Relaxed structures: C2/m CuAl(001) on I-42d AgGaS2(101)

4 cells of CuAl(001) on 3 of AgGaS2(101), with [110] along [11-1]; the film is strained by +4.2% and +0.5% in the plane and −1.7% along its normal. The learned potential PET-MAD placed the film on the substrate, for up to three pairs of terminations. DFT then relaxed up to 6 Å on each side of the interface, with the rest of the substrate held and the rest of the film rigid, and the same atoms of each slab alone.

The strained slab of C2/m CuAl(001) alone (60 Al and 60 Cu atoms), relaxed in r2SCAN+rVV10:
120
Lattice="-2.8673 5.9002 0 -14.3365 -5.9002 0 0 0 28" pbc="T T F"
Cu -9.262 -2.481 6.562
Cu -15.345 -2.143 6.611
Cu -6.745 -2.142 6.613
Cu -14.997 0.469 6.561
Cu -6.394 0.47 6.564
Cu -12.479 0.807 6.612
Cu -3.877 0.809 6.614
Cu -3.527 3.421 6.561
Al -13.792 -3.752 7.538
Al -10.925 -0.802 7.539
Al -2.321 -0.799 7.539
Al -8.058 2.149 7.539
Al -11.114 -3.533 7.558
Al -16.846 -0.584 7.561
Al -8.247 -0.582 7.557
Al -5.38 2.371 7.554
Al -13.663 -0.937 7.957
Al -5.059 -0.937 7.957
Al -10.795 2.013 7.957
Al -2.194 2.015 7.957
Cu -12.497 -5.063 9.277
Cu -12.22 -2.393 9.306
Cu -9.63 -2.113 9.277
Cu -9.353 0.557 9.306
Cu -0.751 0.558 9.306
Cu -6.762 0.837 9.276
Cu -6.485 3.507 9.306
Cu -3.895 3.787 9.276
Al -10.533 -4.139 10.505
Al -14.223 -3.283 10.467
Al -16.268 -1.189 10.505
Al -7.666 -1.189 10.505
Cu -13.809 -0.763 10.519
Cu -5.207 -0.763 10.519
Al -11.355 -0.333 10.467
Al -2.753 -0.333 10.467
Al -4.799 1.761 10.504
Cu -10.942 2.187 10.519
Cu -2.34 2.187 10.519
Al -8.488 2.617 10.467
Cu -12.223 -2.379 11.789
Cu -9.356 0.571 11.789
Cu -0.754 0.571 11.789
Cu -6.489 3.521 11.789
Cu -12.491 -5.092 11.857
Cu -9.624 -2.142 11.857
Cu -6.757 0.808 11.857
Cu -3.889 3.758 11.857
Al -13.844 -0.71 13.07
Al -5.242 -0.71 13.07
Al -10.976 2.241 13.07
Al -2.374 2.241 13.07
Al -13.839 -3.684 13.281
Al -10.972 -0.734 13.281
Al -2.37 -0.734 13.281
Al -8.104 2.216 13.281
Al -10.967 -3.713 13.497
Al -16.702 -0.763 13.497
Al -8.1 -0.763 13.497
Al -5.232 2.187 13.497
Cu -15.184 -2.28 14.707
Cu -6.582 -2.28 14.707
Cu -12.316 0.67 14.707
Cu -3.714 0.67 14.707
Cu -12.584 -2.042 14.777
Cu -9.716 0.908 14.777
Cu -1.114 0.908 14.777
Cu -6.849 3.858 14.777
Cu -10.996 -3.659 16.04
Al -8.531 -3.238 16.001
Cu -16.73 -0.709 16.04
Cu -8.128 -0.709 16.04
Al -14.265 -0.288 16.001
Al -5.663 -0.288 16.001
Cu -5.261 2.241 16.04
Al -2.796 2.662 16.001
Al -13.464 -4.076 16.076
Al -10.597 -1.126 16.076
Al -7.729 1.824 16.076
Al -4.862 4.774 16.076
Cu -15.146 -2.336 17.306
Cu -6.544 -2.336 17.306
Cu -12.555 -2.071 17.349
Cu -12.278 0.614 17.306
Cu -3.676 0.614 17.306
Cu -9.688 0.879 17.349
Cu -1.086 0.879 17.349
Cu -6.821 3.829 17.349
Al -11.039 -3.65 18.521
Al -16.774 -0.7 18.521
Al -8.172 -0.7 18.521
Al -5.304 2.25 18.521
Al -13.922 -0.657 18.765
Al -5.321 -0.657 18.765
Al -11.055 2.293 18.765
Al -2.453 2.293 18.765
Al -13.891 -3.648 19.001
Al -11.024 -0.698 19.001
Al -2.422 -0.698 19.001
Al -8.156 2.252 19.001
Cu -9.5 -2.261 20.295
Cu -15.235 0.689 20.295
Cu -6.633 0.689 20.295
Cu -3.766 3.639 20.295
Cu -15.571 -1.925 20.353
Cu -6.969 -1.925 20.353
Cu -12.704 1.025 20.353
Cu -4.102 1.025 20.353
Al -11.583 -3.071 21.264
Al -8.716 -0.121 21.264
Al -5.848 2.829 21.264
Al -2.981 5.78 21.264
Cu -13.982 -3.562 21.442
Cu -11.115 -0.612 21.442
Cu -2.513 -0.612 21.442
Cu -8.248 2.338 21.442
Al -13.53 -1.084 21.459
Al -4.928 -1.084 21.459
Al -10.662 1.866 21.459
Al -2.06 1.866 21.459

The interface (30 Ag, 60 Al, 60 Cu, 30 Ga and 60 S atoms), relaxed in r2SCAN+rVV10:
240
Lattice="-2.8673 5.9002 0 -14.3365 -5.9002 0 0 0 53.76" pbc="T T F"
S -15.687 -2.487 6.658
S -9.953 -2.487 6.658
S -7.085 3.413 6.658
S -12.748 -4.74 7.453
S -9.88 1.16 7.453
S -4.146 1.16 7.453
Ga -14.677 -0.838 7.668
Ga -8.943 -0.838 7.668
Ga -3.208 -0.838 7.668
Ga -11.464 -3.036 8.223
Ga -8.596 2.864 8.223
Ga -2.862 2.864 8.223
S -12.782 -1.187 8.784
S -7.047 -1.187 8.784
S -4.18 4.713 8.784
Ag -14.21 -5.084 9.493
Ag -11.343 0.816 9.493
Ag -5.608 0.816 9.493
S -10.278 -3.425 10.163
S -7.411 2.475 10.163
S -1.677 2.475 10.163
Ag -14.343 -1.609 10.756
Ag -8.609 -1.609 10.756
Ag -5.741 4.291 10.756
S -15.77 0.328 11.61
S -10.036 0.328 11.61
S -4.301 0.328 11.61
Ga -11.469 -3.854 12.047
Ga -8.602 2.046 12.047
Ga -2.867 2.046 12.047
S -12.686 -2.031 12.674
S -6.951 -2.03 12.674
S -4.084 3.87 12.674
Ga -11.469 -0.207 13.3
Ga -5.735 -0.207 13.3
Ga -2.867 5.693 13.3
S -12.903 1.511 13.737
S -7.168 1.511 13.737
S -1.434 1.511 13.737
Ag -14.336 -2.46 14.553
Ag -8.602 -2.46 14.553
Ag -5.735 3.44 14.553
S -15.987 -0.637 15.179
S -10.253 -0.637 15.179
S -4.518 -0.637 15.179
Ag -11.469 -4.714 15.806
Ag -8.602 1.186 15.806
Ag -2.867 1.186 15.806
S -12.903 -2.785 16.622
S -7.168 -2.785 16.622
S -4.301 3.115 16.622
Ga -11.469 -1.067 17.059
Ga -5.735 -1.067 17.059
Ga -2.867 4.833 17.059
S -12.686 0.756 17.686
S -6.951 0.756 17.686
S -1.216 0.756 17.686
Ga -14.336 -3.32 18.312
Ga -8.602 -3.32 18.312
Ga -5.735 2.58 18.312
S -15.77 -1.603 18.749
S -10.036 -1.603 18.749
S -4.301 -1.603 18.749
Ag -14.336 0.326 19.565
Ag -8.602 0.326 19.565
Ag -2.867 0.326 19.565
S -13.12 -3.75 20.192
S -10.253 2.15 20.192
S -4.518 2.15 20.192
Ag -11.469 -1.927 20.818
Ag -5.735 -1.927 20.818
Ag -2.867 3.973 20.818
S -12.903 0.002 21.634
S -7.168 0.002 21.634
S -1.434 0.002 21.634
Ga -14.336 -4.18 22.071
Ga -11.469 1.72 22.071
Ga -5.735 1.72 22.071
S -15.553 -2.357 22.697
S -9.818 -2.357 22.697
S -6.951 3.543 22.697
Ga -14.336 -0.534 23.324
Ga -8.602 -0.534 23.324
Ga -2.867 -0.534 23.324
S -12.903 -4.716 23.761
S -10.036 1.184 23.761
S -4.301 1.184 23.761
Ag -11.469 -2.787 24.577
Ag -8.602 3.113 24.577
Ag -2.867 3.113 24.577
S -13.12 -0.964 25.203
S -7.386 -0.964 25.203
S -4.518 4.937 25.203
Ag -14.114 -5.261 25.911
Ag -5.566 0.68 25.883
Ag -11.362 0.752 25.863
S -7.076 2.636 26.548
S -1.289 2.623 26.54
S -9.976 -3.195 26.552
Ga -5.756 4.424 27.041
Ga -14.246 -1.532 27.115
Ga -8.591 -1.452 27.076
S -9.889 0.271 27.815
S -15.495 0.237 27.888
S -4.12 0.265 27.885
Ga -2.791 2.112 28.142
Ga -8.606 2.153 28.166
Ga -11.31 -3.807 28.294
S -4.078 3.968 28.543
S -6.9 -1.838 28.57
S -12.721 -2.059 28.77
S -12.699 1.461 29.895
Ag -16.815 -0.244 30.099
S -7.641 1.474 30.1
S -1.854 1.621 30.183
Ag -10.848 -0.372 30.272
Ag -5.395 3.028 30.378
Ag -5.112 -0.093 30.471
Ag -8.16 -2.576 30.551
Ag -14.081 -2.674 30.793
Al -3.623 1.747 31.866
Al -10.101 -3.844 32.097
Al -9.038 1.201 32.059
Al -6.451 4.365 32.24
Cu -12.527 -4.394 32.293
Al -11.989 -1.838 32.336
Cu -9.55 -1.29 32.3
Al -15.718 -1.018 32.264
Al -7.106 -0.899 32.263
Al -0.633 1.061 32.299
Cu -6.527 1.753 32.269
Cu -3.89 4.364 32.251
Cu -7.955 -3.045 33.244
Cu -5.108 0.026 33.325
Cu -11.129 0.289 33.349
Cu -14.039 -2.721 33.444
Cu -13.729 -0.005 33.424
Cu -8.259 3.196 33.495
Cu -2.493 0.226 33.574
Cu -2.272 2.923 33.578
Al -12.52 -4.245 34.734
Al -9.618 -1.275 34.715
Al -6.777 1.635 34.691
Al -3.88 4.614 34.738
Al -6.732 -1.352 34.936
Al -15.331 -1.309 34.944
Al -3.945 1.638 34.881
Al -12.433 1.657 34.87
Al -12.455 -1.311 35.122
Al -3.894 -1.314 35.131
Al -9.597 1.666 35.114
Al -1.008 1.58 35.193
Cu -10.959 -2.869 36.32
Cu -8.106 0.095 36.315
Cu -8.371 -2.605 36.429
Cu -16.684 0.071 36.382
Cu -14.06 0.341 36.364
Cu -5.507 0.349 36.43
Cu -5.245 3.032 36.352
Cu -2.622 3.274 36.389
Al -12.916 -3.814 37.636
Al -10.049 -0.864 37.636
Al -7.181 2.086 37.636
Al -4.314 5.036 37.636
Al -14.982 -1.702 37.711
Al -6.38 -1.702 37.711
Cu -12.514 -1.285 37.674
Cu -3.912 -1.285 37.674
Al -12.114 1.248 37.711
Al -3.513 1.248 37.711
Cu -9.646 1.665 37.674
Cu -1.044 1.665 37.674
Cu -10.928 -2.899 38.937
Cu -16.663 0.051 38.937
Cu -8.061 0.051 38.937
Cu -5.193 3.001 38.937
Cu -8.329 -2.662 39.005
Cu -14.063 0.288 39.005
Cu -5.461 0.288 39.005
Cu -2.594 3.238 39.005
Al -12.548 -1.23 40.218
Al -3.947 -1.23 40.218
Al -9.681 1.72 40.218
Al -1.079 1.72 40.218
Al -12.544 -4.205 40.429
Al -9.676 -1.255 40.429
Al -6.809 1.696 40.429
Al -3.942 4.646 40.429
Al -15.406 -1.284 40.645
Al -6.805 -1.284 40.645
Al -12.539 1.667 40.645
Al -3.937 1.667 40.645
Cu -14.156 -5.512 41.924
Cu -13.888 -2.8 41.854
Cu -11.288 -2.562 41.924
Cu -11.021 0.15 41.854
Cu -2.419 0.15 41.854
Cu -8.421 0.388 41.924
Cu -8.154 3.1 41.854
Cu -5.554 3.338 41.924
Al -12.152 -4.618 43.233
Al -9.285 -1.668 43.233
Cu -15.439 -1.234 43.178
Cu -6.837 -1.234 43.178
Al -12.979 -0.804 43.171
Al -4.377 -0.803 43.171
Al -6.418 1.282 43.233
Cu -12.571 1.717 43.178
Cu -3.969 1.717 43.178
Al -10.112 2.147 43.171
Al -1.51 2.147 43.171
Al -3.551 4.232 43.233
Cu -14.156 -5.51 44.411
Cu -13.869 -2.843 44.417
Cu -11.289 -2.56 44.411
Cu -11.002 0.107 44.417
Cu -2.4 0.107 44.417
Cu -8.421 0.39 44.411
Cu -8.135 3.057 44.417
Cu -5.554 3.34 44.411
Al -9.832 -4.045 45.719
Al -15.567 -1.095 45.719
Al -6.965 -1.095 45.719
Al -4.098 1.855 45.719
Al -12.597 -4.145 46.148
Al -12.45 -1.361 46.088
Al -3.848 -1.361 46.088
Al -9.73 -1.195 46.148
Al -9.583 1.589 46.088
Al -0.981 1.589 46.088
Al -6.863 1.755 46.148
Al -3.995 4.705 46.148
Cu -8.194 -2.789 47.093
Cu -13.928 0.162 47.093
Cu -5.326 0.161 47.093
Cu -2.459 3.112 47.093
Cu -14.241 -2.477 47.163
Cu -11.373 0.473 47.163
Cu -2.771 0.473 47.163
Cu -8.506 3.424 47.163

The strained slab of C2/m CuAl(001) alone (60 Al and 60 Cu atoms), relaxed in r2SCAN+rVV10:
120
Lattice="-2.8673 5.9002 0 -14.3365 -5.9002 0 0 0 28" pbc="T T F"
Al -9.995 -3.867 6.54
Al -15.73 -0.918 6.541
Al -7.128 -0.918 6.541
Al -4.26 2.033 6.541
Cu -12.405 -4.344 6.554
Cu -9.537 -1.394 6.554
Cu -6.67 1.556 6.555
Cu -3.803 4.506 6.554
Al -14.806 -4.837 6.751
Al -11.939 -1.887 6.75
Al -9.071 1.064 6.75
Al -6.204 4.013 6.751
Cu -7.959 -3.021 7.621
Cu -13.693 -0.071 7.619
Cu -5.092 -0.071 7.621
Cu -2.225 2.88 7.623
Cu -14.013 -2.703 7.701
Cu -11.146 0.247 7.702
Cu -2.544 0.247 7.702
Cu -8.279 3.198 7.701
Al -12.505 -4.248 8.998
Al -9.637 -1.298 8.998
Al -6.77 1.653 8.998
Al -3.903 4.602 8.998
Al -15.347 -1.33 9.213
Al -6.746 -1.33 9.213
Al -12.481 1.62 9.213
Al -3.879 1.62 9.213
Al -12.498 -1.298 9.465
Al -3.896 -1.298 9.465
Al -9.631 1.651 9.465
Al -1.029 1.651 9.465
Cu -10.98 -2.87 10.649
Cu -16.714 0.08 10.649
Cu -8.113 0.08 10.649
Cu -5.245 3.03 10.649
Cu -8.38 -2.605 10.701
Cu -14.115 0.345 10.701
Cu -5.513 0.345 10.701
Cu -2.645 3.295 10.701
Al -12.931 -3.819 11.929
Al -10.064 -0.869 11.929
Al -7.196 2.081 11.929
Al -4.329 5.031 11.929
Al -14.997 -1.707 12.005
Al -6.395 -1.706 12.005
Cu -12.529 -1.29 11.968
Cu -3.927 -1.29 11.968
Al -12.13 1.244 12.005
Al -3.528 1.244 12.005
Cu -9.661 1.66 11.968
Cu -1.059 1.66 11.968
Cu -10.943 -2.904 13.23
Cu -16.677 0.046 13.23
Cu -8.076 0.046 13.23
Cu -5.208 2.996 13.23
Cu -8.344 -2.666 13.299
Cu -14.078 0.284 13.299
Cu -5.476 0.284 13.299
Cu -2.609 3.234 13.299
Al -12.563 -1.234 14.512
Al -3.962 -1.234 14.512
Al -9.696 1.716 14.512
Al -1.094 1.716 14.512
Al -12.559 -4.209 14.723
Al -9.691 -1.259 14.723
Al -6.824 1.691 14.723
Al -3.957 4.641 14.723
Al -15.422 -1.288 14.939
Al -6.82 -1.288 14.939
Al -12.554 1.662 14.939
Al -3.952 1.662 14.939
Cu -13.903 -2.804 16.148
Cu -11.036 0.146 16.148
Cu -2.434 0.146 16.148
Cu -8.169 3.096 16.148
Cu -14.171 -5.517 16.218
Cu -11.303 -2.567 16.218
Cu -8.436 0.383 16.218
Cu -5.569 3.333 16.218
Al -12.168 -4.622 17.527
Al -9.3 -1.672 17.527
Cu -15.454 -1.238 17.472
Cu -6.852 -1.238 17.472
Al -12.994 -0.808 17.465
Al -4.392 -0.808 17.465
Al -6.433 1.278 17.527
Cu -12.586 1.712 17.472
Cu -3.984 1.712 17.472
Al -10.127 2.142 17.465
Al -1.525 2.142 17.465
Al -3.566 4.228 17.527
Cu -14.171 -5.515 18.705
Cu -13.884 -2.848 18.711
Cu -11.304 -2.565 18.705
Cu -11.017 0.102 18.711
Cu -2.415 0.102 18.711
Cu -8.436 0.385 18.705
Cu -8.15 3.052 18.711
Cu -5.569 3.335 18.705
Al -9.847 -4.05 20.013
Al -15.582 -1.1 20.013
Al -6.98 -1.1 20.013
Al -4.113 1.85 20.013
Al -12.612 -4.15 20.442
Al -12.465 -1.366 20.382
Al -3.863 -1.365 20.382
Al -9.745 -1.2 20.442
Al -9.598 1.585 20.382
Al -0.996 1.585 20.382
Al -6.878 1.75 20.442
Al -4.01 4.7 20.442
Cu -8.209 -2.793 21.387
Cu -13.943 0.157 21.387
Cu -5.341 0.157 21.387
Cu -2.474 3.107 21.387
Cu -14.256 -2.481 21.457
Cu -11.388 0.469 21.457
Cu -2.786 0.469 21.457
Cu -8.521 3.419 21.457

The interface (30 Ag, 60 Al, 60 Cu, 30 Ga and 60 S atoms), relaxed in r2SCAN+rVV10:
240
Lattice="-2.8673 5.9002 0 -14.3365 -5.9002 0 0 0 53.76" pbc="T T F"
S -15.687 -2.487 6.819
S -9.953 -2.487 6.819
S -7.085 3.413 6.819
S -12.748 -4.74 7.615
S -9.88 1.16 7.615
S -4.146 1.16 7.615
Ga -14.677 -0.838 7.83
Ga -8.943 -0.838 7.83
Ga -3.208 -0.838 7.83
Ga -11.464 -3.036 8.385
Ga -8.596 2.864 8.385
Ga -2.862 2.864 8.385
S -12.782 -1.187 8.945
S -7.047 -1.187 8.945
S -4.18 4.713 8.945
Ag -14.21 -5.084 9.654
Ag -11.343 0.816 9.654
Ag -5.608 0.816 9.654
S -10.278 -3.425 10.324
S -7.411 2.475 10.324
S -1.677 2.475 10.324
Ag -14.343 -1.609 10.918
Ag -8.609 -1.609 10.918
Ag -5.741 4.291 10.918
S -15.77 0.328 11.772
S -10.036 0.328 11.772
S -4.301 0.328 11.772
Ga -11.469 -3.854 12.208
Ga -8.602 2.046 12.208
Ga -2.867 2.046 12.208
S -12.686 -2.031 12.835
S -6.951 -2.03 12.835
S -4.084 3.87 12.835
Ga -11.469 -0.207 13.461
Ga -5.735 -0.207 13.461
Ga -2.867 5.693 13.461
S -12.903 1.511 13.898
S -7.168 1.511 13.898
S -1.434 1.511 13.898
Ag -14.336 -2.46 14.714
Ag -8.602 -2.46 14.714
Ag -5.735 3.44 14.714
S -15.987 -0.637 15.341
S -10.253 -0.637 15.341
S -4.518 -0.637 15.341
Ag -11.469 -4.714 15.967
Ag -8.602 1.186 15.967
Ag -2.867 1.186 15.967
S -12.903 -2.785 16.784
S -7.168 -2.785 16.784
S -4.301 3.115 16.784
Ga -11.469 -1.067 17.22
Ga -5.735 -1.067 17.22
Ga -2.867 4.833 17.22
S -12.686 0.756 17.847
S -6.951 0.756 17.847
S -1.216 0.756 17.847
Ga -14.336 -3.32 18.473
Ga -8.602 -3.32 18.473
Ga -5.735 2.58 18.473
S -15.77 -1.603 18.91
S -10.036 -1.603 18.91
S -4.301 -1.603 18.91
Ag -14.336 0.326 19.726
Ag -8.602 0.326 19.726
Ag -2.867 0.326 19.726
S -13.12 -3.75 20.353
S -10.253 2.15 20.353
S -4.518 2.15 20.353
Ag -11.469 -1.927 20.979
Ag -5.735 -1.927 20.979
Ag -2.867 3.973 20.979
S -12.903 0.002 21.796
S -7.168 0.002 21.796
S -1.434 0.002 21.796
Ga -14.336 -4.18 22.232
Ga -11.469 1.72 22.232
Ga -5.735 1.72 22.232
S -15.553 -2.357 22.859
S -9.818 -2.357 22.859
S -6.951 3.543 22.859
Ga -14.336 -0.534 23.485
Ga -8.602 -0.534 23.485
Ga -2.867 -0.534 23.485
S -12.903 -4.716 23.922
S -10.036 1.184 23.922
S -4.301 1.184 23.922
Ag -11.469 -2.787 24.738
Ag -8.602 3.113 24.738
Ag -2.867 3.113 24.738
S -13.12 -0.964 25.365
S -7.386 -0.964 25.365
S -4.518 4.937 25.365
Ag -14.253 -5.145 25.99
Ag -5.617 0.726 26.013
Ag -11.319 0.732 26.083
S -9.963 -3.197 26.727
S -7.063 2.698 26.735
S -1.366 2.691 26.767
Ga -8.63 -1.414 27.218
Ga -5.731 4.491 27.223
Ga -14.291 -1.475 27.273
S -15.601 0.297 27.904
S -4.124 0.332 27.988
S -9.828 0.341 28.106
Ga -11.439 -3.747 28.369
Ga -8.514 2.225 28.407
Ga -2.827 2.201 28.435
S -6.986 -1.819 28.722
S -4.086 4.101 28.769
S -12.721 -1.958 28.89
S -13.253 1.13 30.103
Ag -4.845 -0.497 30.341
Ag -16.674 -0.213 30.256
Ag -8.142 -3.213 30.36
S -1.917 1.665 30.426
S -7.707 2.309 30.526
Ag -10.583 -0.239 30.589
Ag -5.414 3.275 30.647
Ag -13.91 -3.175 30.706
Cu -11.961 -4.835 31.838
Cu -6.289 1.054 31.892
Cu -3.678 1.445 31.901
Cu -6.712 -1.475 31.988
Cu -3.344 3.984 32.045
Cu -12.402 1.507 32.126
Cu -9.15 -1.826 32.199
Cu -15.277 -1.417 32.155
Al -14.046 -5.632 33.006
Al -11.219 -2.694 33.15
Al -4.662 -0.57 33.072
Al -8.302 0.241 33.146
Al -13.19 -0.648 33.242
Cu -2.157 -0.263 33.248
Cu -10.748 -0.2 33.209
Al -10.349 2.336 33.181
Al -1.697 2.272 33.23
Cu -7.879 2.752 33.242
Al -5.365 3.096 33.229
Cu -13.601 -3.156 33.27
Cu -12.036 -4.822 34.398
Cu -6.559 -1.573 34.509
Cu -6.33 1.12 34.475
Cu -12.287 1.384 34.544
Cu -3.687 1.357 34.482
Cu -3.41 4.076 34.512
Cu -9.217 -1.806 34.636
Cu -15.152 -1.601 34.589
Al -10.814 -0.167 35.746
Al -13.643 -3.121 35.751
Al -2.201 -0.163 35.763
Al -7.928 2.786 35.755
Al -16.527 -0.156 35.917
Al -10.807 -3.174 35.969
Al -7.904 -0.171 35.963
Al -5.037 2.743 35.955
Al -5.021 -0.215 36.121
Al -7.874 -3.161 36.158
Al -13.639 -0.189 36.17
Al -2.163 2.737 36.186
Cu -12.399 -4.446 37.449
Cu -12.132 -1.733 37.379
Cu -9.532 -1.496 37.449
Cu -9.264 1.217 37.379
Cu -0.662 1.217 37.379
Cu -6.664 1.454 37.449
Cu -6.397 4.167 37.379
Cu -3.797 4.404 37.449
Al -10.412 -3.53 38.749
Cu -7.944 -3.113 38.712
Al -14.081 -2.692 38.673
Al -16.147 -0.58 38.749
Al -7.545 -0.58 38.749
Cu -13.678 -0.163 38.712
Cu -5.076 -0.163 38.712
Al -11.214 0.258 38.673
Al -2.612 0.258 38.673
Al -4.677 2.37 38.749
Cu -2.209 2.787 38.712
Al -8.346 3.208 38.673
Cu -12.361 -4.49 40.043
Cu -12.093 -1.777 39.974
Cu -9.493 -1.54 40.043
Cu -9.225 1.173 39.974
Cu -0.624 1.173 39.974
Cu -6.626 1.41 40.043
Cu -6.358 4.123 39.974
Cu -3.759 4.36 40.043
Al -7.979 -3.058 41.256
Al -13.713 -0.108 41.256
Al -5.111 -0.108 41.256
Al -2.244 2.842 41.256
Al -13.708 -3.083 41.467
Al -10.841 -0.132 41.467
Al -2.239 -0.132 41.467
Al -7.974 2.818 41.467
Al -10.837 -3.111 41.683
Al -16.571 -0.161 41.683
Al -7.969 -0.161 41.683
Al -5.102 2.789 41.683
Cu -15.051 -1.688 42.894
Cu -6.449 -1.688 42.894
Cu -12.463 -1.429 42.916
Cu -3.861 -1.429 42.916
Cu -12.184 1.262 42.894
Cu -3.582 1.262 42.894
Cu -9.595 1.521 42.916
Cu -0.993 1.521 42.916
Al -13.349 -3.471 44.221
Cu -10.887 -3.046 44.175
Al -8.412 -2.625 44.173
Al -10.482 -0.52 44.221
Al -1.88 -0.52 44.221
Cu -16.622 -0.096 44.175
Cu -8.02 -0.096 44.175
Al -14.147 0.325 44.173
Al -5.545 0.325 44.173
Al -7.614 2.43 44.221
Cu -5.153 2.854 44.175
Al -2.678 3.275 44.173
Cu -15.041 -1.698 45.502
Cu -6.439 -1.698 45.502
Cu -12.455 -1.448 45.532
Cu -3.853 -1.447 45.532
Cu -12.174 1.252 45.502
Cu -3.571 1.252 45.502
Cu -9.587 1.503 45.532
Cu -0.986 1.503 45.532
Al -10.883 -3.053 46.722
Al -16.617 -0.103 46.722
Al -8.015 -0.103 46.722
Al -5.148 2.847 46.722
Al -13.654 -3.171 47.019
Al -8.124 -2.915 47.004
Al -10.787 -0.221 47.019
Al -2.185 -0.221 47.019
Al -13.859 0.035 47.004
Al -5.257 0.035 47.004
Al -7.919 2.729 47.019
Al -2.39 2.985 47.004

The strained slab of C2/m CuAl(001) alone (60 Al and 60 Cu atoms), relaxed in r2SCAN+rVV10:
120
Lattice="-2.8673 5.9002 0 -14.3365 -5.9002 0 0 0 28" pbc="T T F"
Cu -11.936 -4.888 6.51
Cu -9.068 -1.938 6.51
Cu -15.297 -1.417 6.526
Cu -6.695 -1.417 6.526
Cu -6.201 1.012 6.51
Cu -12.43 1.533 6.526
Cu -3.828 1.533 6.526
Cu -3.334 3.962 6.51
Al -14.061 -5.652 7.463
Al -11.194 -2.702 7.463
Al -13.195 -0.635 7.523
Al -4.593 -0.635 7.523
Al -8.327 0.248 7.463
Al -10.328 2.315 7.523
Al -1.726 2.315 7.523
Al -5.459 3.198 7.463
Cu -13.619 -3.153 7.646
Cu -10.752 -0.202 7.646
Cu -2.15 -0.202 7.646
Cu -7.884 2.748 7.646
Cu -12.08 -4.745 8.97
Cu -9.213 -1.795 8.97
Cu -15.157 -1.577 8.983
Cu -6.556 -1.577 8.983
Cu -6.345 1.155 8.97
Cu -12.29 1.373 8.983
Cu -3.688 1.373 8.983
Cu -3.478 4.105 8.97
Al -13.676 -3.097 10.182
Al -10.809 -0.147 10.181
Al -2.207 -0.147 10.181
Al -7.941 2.803 10.181
Al -10.813 -3.106 10.348
Al -16.547 -0.156 10.348
Al -7.946 -0.156 10.348
Al -5.078 2.795 10.348
Al -7.901 -3.149 10.566
Al -13.635 -0.199 10.566
Al -5.033 -0.199 10.566
Al -2.166 2.751 10.566
Cu -12.143 -1.715 11.806
Cu -9.276 1.235 11.806
Cu -0.674 1.235 11.806
Cu -6.409 4.185 11.806
Cu -12.411 -4.428 11.876
Cu -9.543 -1.478 11.876
Cu -6.676 1.473 11.876
Cu -3.809 4.423 11.876
Cu -7.955 -3.095 13.139
Al -14.092 -2.674 13.1
Cu -13.69 -0.145 13.139
Cu -5.088 -0.145 13.139
Al -11.225 0.276 13.1
Al -2.623 0.276 13.1
Cu -2.221 2.806 13.139
Al -8.358 3.226 13.1
Al -10.424 -3.512 13.175
Al -16.158 -0.561 13.175
Al -7.556 -0.561 13.175
Al -4.689 2.389 13.175
Cu -12.104 -1.759 14.401
Cu -9.237 1.191 14.401
Cu -0.635 1.191 14.401
Cu -6.37 4.141 14.401
Cu -12.372 -4.471 14.47
Cu -9.505 -1.521 14.47
Cu -6.638 1.429 14.47
Cu -3.77 4.379 14.47
Al -7.99 -3.039 15.683
Al -13.725 -0.089 15.683
Al -5.123 -0.089 15.683
Al -2.256 2.861 15.683
Al -13.72 -3.064 15.893
Al -10.853 -0.114 15.893
Al -2.251 -0.114 15.893
Al -7.985 2.836 15.893
Al -10.848 -3.093 16.109
Al -16.583 -0.143 16.109
Al -7.981 -0.143 16.109
Al -5.114 2.807 16.109
Cu -15.062 -1.669 17.321
Cu -6.46 -1.669 17.321
Cu -12.474 -1.411 17.343
Cu -3.872 -1.411 17.343
Cu -12.195 1.281 17.321
Cu -3.593 1.281 17.321
Cu -9.607 1.539 17.343
Cu -1.005 1.539 17.343
Al -13.36 -3.452 18.648
Cu -10.899 -3.027 18.602
Al -8.424 -2.606 18.6
Al -10.493 -0.502 18.648
Al -1.891 -0.502 18.648
Cu -16.633 -0.077 18.602
Cu -8.031 -0.077 18.602
Al -14.159 0.344 18.6
Al -5.557 0.344 18.6
Al -7.626 2.448 18.648
Cu -5.164 2.873 18.602
Al -2.689 3.294 18.6
Cu -15.052 -1.679 19.928
Cu -6.45 -1.679 19.928
Cu -12.185 1.271 19.928
Cu -3.583 1.271 19.928
Cu -12.466 -1.429 19.959
Cu -3.864 -1.429 19.959
Cu -9.599 1.521 19.959
Cu -0.997 1.521 19.959
Al -10.894 -3.035 21.149
Al -16.629 -0.084 21.149
Al -8.027 -0.084 21.149
Al -5.16 2.866 21.149
Al -13.665 -3.153 21.446
Al -8.136 -2.897 21.43
Al -10.798 -0.203 21.446
Al -2.196 -0.202 21.446
Al -13.87 0.053 21.43
Al -5.268 0.053 21.43
Al -7.931 2.748 21.446
Al -2.401 3.004 21.43
